Relaxed structures: P212121 ZnO2H2(001) on R-3c Al2O3(01-12)

1 cell of ZnO2H2(001) on 1 of Al2O3(01-12), with [100] along [2-1-10]; the film is strained by +1.1% and −0.3% in the plane and −0.2% along its normal. The learned potential PET-MAD placed the film on the substrate, for up to three pairs of terminations. DFT then relaxed up to 6 Å on each side of the interface, with the rest of the substrate held and the rest of the film rigid, and the same atoms of each slab alone.

The interface (20 Al, 20 H, 50 O and 10 Zn atoms), relaxed in r2SCAN+rVV10:
100
Lattice="4.7491 0 0 0 5.1145 0 0 0 50.4" pbc="T T F"
O 3.141 1.017 6.925
O 3.983 3.575 6.927
Al 4.614 0.123 7.334
Al 2.51 2.68 7.334
O 0.93 1.597 7.84
O 1.445 4.154 7.84
Al 2.357 0.474 8.615
Al 0.019 3.032 8.616
O 3.11 2.291 9.065
O 4.014 4.849 9.065
O 1.638 0.562 10.341
O 0.736 3.118 10.342
Al 2.376 2.348 10.727
Al 4.748 4.905 10.728
O 3.829 1.233 11.435
O 3.295 3.791 11.435
Al 2.375 0.119 12.143
Al 0 2.676 12.143
O 1.647 1.909 12.498
O 0.727 4.466 12.498
O 3.102 0.206 13.844
O 4.022 2.763 13.844
Al 2.375 1.996 14.199
Al 0 4.553 14.199
O 0.92 0.881 14.907
O 1.454 3.438 14.907
Al 0 2.323 15.615
Al 2.375 4.881 15.615
O 3.102 1.556 15.97
O 4.022 4.114 15.97
O 0.727 2.411 17.316
O 1.647 4.968 17.316
Al 2.375 1.643 17.671
Al 0 4.201 17.671
O 3.828 0.527 18.377
O 3.293 3.086 18.375
Al 4.746 1.974 19.082
Al 2.37 4.523 19.089
O 1.642 1.208 19.451
O 0.729 3.755 19.467
O 4.025 2.049 20.767
O 3.092 4.606 20.78
Al 2.369 1.299 21.135
Al 4.725 3.825 21.185
O 0.905 0.147 21.893
O 1.438 2.72 21.956
Al 4.698 1.622 22.573
Al 2.422 4.258 22.569
O 3.084 0.844 22.86
O 3.923 3.319 22.94
Zn 2.365 2.11 24.193
O 0.584 1.269 24.286
H 1.104 4.745 24.421
O 1.871 4.112 24.475
H 4.667 1.431 24.978
H 0.301 3.529 25.739
O 3.109 1.508 25.866
Zn 2.879 4.735 26.089
H 3.577 2.162 26.418
O 4.461 3.656 26.497
O 2.066 4.689 27.868
Zn 0.605 3.487 28.233
H 1.45 1.091 28.425
H 2.812 4.575 28.508
O 1.095 1.793 29.026
O 4.13 4.342 29.514
H 2.441 2.027 30.019
H 3.757 3.662 30.125
Zn 4.649 0.915 30.318
O 3.166 2.139 30.69
O 0.791 0.797 32.047
Zn 2.28 2.015 32.421
H 1.4 4.379 32.616
H 0.065 0.914 32.715
O 1.772 3.704 33.231
O 3.469 1.143 33.725
H 0.432 3.472 34.234
H 3.834 1.822 34.343
Zn 2.962 4.572 34.534
O 4.458 3.359 34.904
O 2.078 4.694 36.264
Zn 0.586 3.48 36.641
H 1.462 1.111 36.838
H 2.804 4.575 36.931
O 1.095 1.793 37.45
O 4.13 4.342 37.939
H 2.441 2.027 38.444
H 3.785 3.637 38.539
Zn 4.651 0.914 38.745
O 3.163 2.142 39.114
O 0.785 0.799 40.483
Zn 2.272 2.01 40.854
H 0.071 0.983 41.142
H 1.435 4.394 41.145
O 1.871 3.711 41.701
O 3.477 1.174 42.155
Zn 3.378 4.489 42.632
H 3.863 1.903 42.778
H 0.52 3.271 43.113
O 4.359 3.159 43.428

The strained slab of P212121 ZnO2H2(001) alone (20 H, 20 O and 10 Zn atoms), relaxed in r2SCAN+rVV10:
50
Lattice="4.7491 0 0 0 5.1145 0 0 0 33.6" pbc="T T F"
O 0.781 0.642 6.843
H 4.62 0.75 7.157
H 1.265 4.504 7.499
Zn 1.752 1.977 7.647
O 1.638 3.773 8.129
O 3.262 1.201 8.575
H 3.689 1.887 9.134
H 0.3 3.589 9.142
Zn 2.849 4.616 9.421
O 4.333 3.406 9.801
O 1.952 4.766 11.156
Zn 0.466 3.536 11.539
H 1.342 1.161 11.747
H 2.669 4.65 11.826
O 1.002 1.861 12.354
O 4.037 4.411 12.843
H 2.347 2.095 13.348
H 3.664 3.73 13.454
Zn 4.556 0.983 13.647
O 3.072 2.207 14.018
O 0.698 0.866 15.376
Zn 2.187 2.083 15.749
H 1.306 4.448 15.944
H 4.72 0.982 16.044
O 1.679 3.772 16.56
O 3.376 1.212 17.053
H 0.339 3.54 17.563
H 3.74 1.891 17.672
Zn 2.869 4.641 17.863
O 4.364 3.427 18.232
O 1.984 4.762 19.593
Zn 0.492 3.549 19.969
H 1.369 1.18 20.167
H 2.711 4.644 20.26
O 1.002 1.861 20.779
O 4.037 4.411 21.268
H 2.347 2.095 21.773
H 3.692 3.705 21.868
Zn 4.557 0.982 22.073
O 3.07 2.21 22.442
O 0.692 0.868 23.811
Zn 2.178 2.079 24.182
H 4.727 1.051 24.471
H 1.342 4.463 24.473
O 1.778 3.779 25.029
O 3.383 1.242 25.483
Zn 3.284 4.558 25.96
H 3.77 1.971 26.106
H 0.427 3.34 26.442
O 4.266 3.228 26.757
